Relaxed crystal structures

KSbO3 (Fd-3m), relaxed in HSE06:
{"group": "Fd-3m", "origin": 2, "cell": {"a": 10.47}, "sites": [["K", "16c", 0, 0, 0], ["Sb", "16d", 0.5, 0.5, 0.5], ["O", "48f", 0.4312, 0.125, 0.125]]}

LiLa2SbO6 (P21/c), relaxed in HSE06:
{"group": "P2_1/n", "cell": {"a": 5.608, "b": 5.775, "c": 7.961, "beta": 90.34}, "sites": [["La", "4e", 0.9877, 0.0515, 0.251], ["Li", "2b", 0.5, 0, 0], ["Sb", "2c", 0, 0.5, 0], ["O", "4e", 0.0933, 0.4691, 0.2391], ["O", "4e", 0.7158, 0.3086, 0.0464], ["O", "4e", 0.1884, 0.2177, 0.948]]}

LiBi2SbO6 (P21/c), relaxed in HSE06:
{"group": "P2_1/n", "cell": {"a": 5.509, "b": 6.023, "c": 7.733, "beta": 91.32}, "sites": [["Bi", "4e", 0.9952, 0.0542, 0.2521], ["Li", "2b", 0.5, 0, 0], ["Sb", "2c", 0, 0.5, 0], ["O", "4e", 0.1177, 0.4562, 0.244], ["O", "4e", 0.6899, 0.3412, 0.0424], ["O", "4e", 0.1525, 0.2124, 0.9419]]}

LiBi2SbO6 (P2/c), relaxed in HSE06:
{"group": "P2/c", "cell": {"a": 5.589, "b": 10.116, "c": 5.432, "beta": 94.65}, "sites": [["Bi", "4g", 0.2549, 0.362, 0.4638], ["Sb", "2e", 0, 0.0719, 0.25], ["Li", "2f", 0.5, 0.0794, 0.25], ["O", "2e", 0, 0.4736, 0.25], ["O", "2f", 0.5, 0.4588, 0.25], ["O", "4g", 0.228, 0.2112, 0.1734], ["O", "4g", 0.2023, 0.0535, 0.5738]]}

LiBi2GaO4F2 (P2/c), relaxed in HSE06:
{"group": "P2/c", "cell": {"a": 5.302, "b": 9.537, "c": 5.303, "beta": 90.05}, "sites": [["Bi", "4g", 0.2466, 0.3643, 0.4809], ["Ga", "2e", 0, 0.0195, 0.25], ["Li", "2f", 0.5, -0.0033, 0.25], ["O", "2e", 0, 0.501, 0.25], ["O", "2f", 0.5, 0.496, 0.25], ["F", "4g", 0.2171, 0.2601, 0.0706], ["O", "4g", 0.2242, 0.0622, 0.5121]]}

LiBi2SbO6 (C2/c), relaxed in HSE06:
{"group": "C2/c", "cell": {"a": 9.846, "b": 5.666, "c": 9.897, "beta": 106.58}, "sites": [["Bi", "8f", 0.1348, 0.2013, 0.1244], ["Li", "4e", 0, 0.2444, 0.75], ["Sb", "4d", 0.25, 0.25, 0.5], ["O", "8f", 0.0877, 0.1769, 0.5751], ["O", "8f", 0.1689, 0.5436, 0.3965], ["O", "8f", 0.3399, 0.5514, 0.1653]]}

LiLu2SbO6 (P21/c), relaxed in HSE06:
{"group": "P2_1/n", "cell": {"a": 5.27, "b": 5.522, "c": 8.061, "beta": 92.78}, "sites": [["Lu", "4e", 0.9647, 0.0636, 0.2593], ["Li", "2b", 0.5, 0, 0], ["Sb", "2c", 0, 0.5, 0], ["O", "4e", 0.1464, 0.4266, 0.2238], ["O", "4e", 0.7051, 0.3046, 0.0589], ["O", "4e", 0.1844, 0.2158, 0.9118]]}

LiLu2SbO6 (R3), relaxed in HSE06:
{"group": "R3", "cell": {"a": 5.455, "c": 14.997}, "sites": [["Sb", "3a", 0, 0, 0.16], ["Lu", "3a", 0, 0, 0.3619], ["Li", "3a", 0, 0, 0.6062], ["Lu", "3a", 0, 0, 0.8543], ["O", "9b", 0.2798, -0.0067, 0.2472], ["O", "9b", 0.3208, 0.3004, 0.0948]]}

LiLu2SbO6 (R3), relaxed in HSE06:
{"group": "R3", "cell": {"a": 5.457, "c": 14.597}, "sites": [["Sb", "3a", 0, 0, 0.165], ["Li", "3a", 0, 0, 0.3803], ["Lu", "3a", 0, 0, 0.6589], ["Lu", "3a", 0, 0, 0.8723], ["O", "9b", 0.2748, -0.0212, 0.2525], ["O", "9b", 0.3362, 0.282, 0.0973]]}

LiLu2SbO6 (P1), relaxed in HSE06:
{"group": "P1", "cell": {"a": 6.39, "b": 6.36, "c": 6.444, "alpha": 92.1, "beta": 91.89, "gamma": 91.62}, "sites": [["Sb", "1a", 0, 0, 0], ["Sb", "1a", 0.4964, 0.5018, 0.5079], ["Li", "1a", 0.2248, 0.4682, 0.9964], ["Lu", "1a", 0.9468, 0.2423, 0.4487], ["Lu", "1a", 0.4202, 0.9295, 0.2598], ["Lu", "1a", 0.7509, 0.5601, 0.0648], ["Li", "1a", 0.0331, 0.6949, 0.6015], ["Lu", "1a", 0.5525, 0.0683, 0.7652], ["O", "1a", 0.4348, 0.5786, 0.212], ["O", "1a", 0.2085, 0.4256, 0.5585], ["O", "1a", 0.5678, 0.1955, 0.4395], ["O", "1a", 0.58, 0.4246, 0.7948], ["O", "1a", 0.7917, 0.5531, 0.4287], ["O", "1a", 0.4488, 0.8002, 0.5764], ["O", "1a", 0.295, 0.0795, 0.971], ["O", "1a", 0.944, 0.2896, 0.1017], ["O", "1a", 0.082, 0.9604, 0.2974], ["O", "1a", 0.6934, 0.914, 0.0488], ["O", "1a", 0.0294, 0.7025, 0.925], ["O", "1a", 0.8965, 0.0571, 0.7205]]}
